Relaxed crystal structures

SrIr2As2 (I4/mmm), relaxed in PBEsol:
{"group": "I4/mmm", "cell": {"a": 4.036, "c": 12.05}, "sites": [["Sr", "2a", 0, 0, 0], ["Ir", "4d", 0, 0.5, 0.25], ["As", "4e", 0, 0, 0.3664]]}

Sr3Ir4Ga4 (I-43m), relaxed in PBEsol:
{"group": "I-43m", "cell": {"a": 7.713}, "sites": [["Sr", "6b", 0, 0.5, 0.5], ["Ir", "8c", 0.1267, 0.1267, 0.1267], ["Ga", "8c", 0.8073, 0.8073, 0.8073]]}

Sr3Ir4Zn4 (I-43m), relaxed in PBEsol:
{"group": "I-43m", "cell": {"a": 7.721}, "sites": [["Sr", "6b", 0, 0.5, 0.5], ["Ir", "8c", 0.121, 0.121, 0.121], ["Zn", "8c", 0.8031, 0.8031, 0.8031]]}
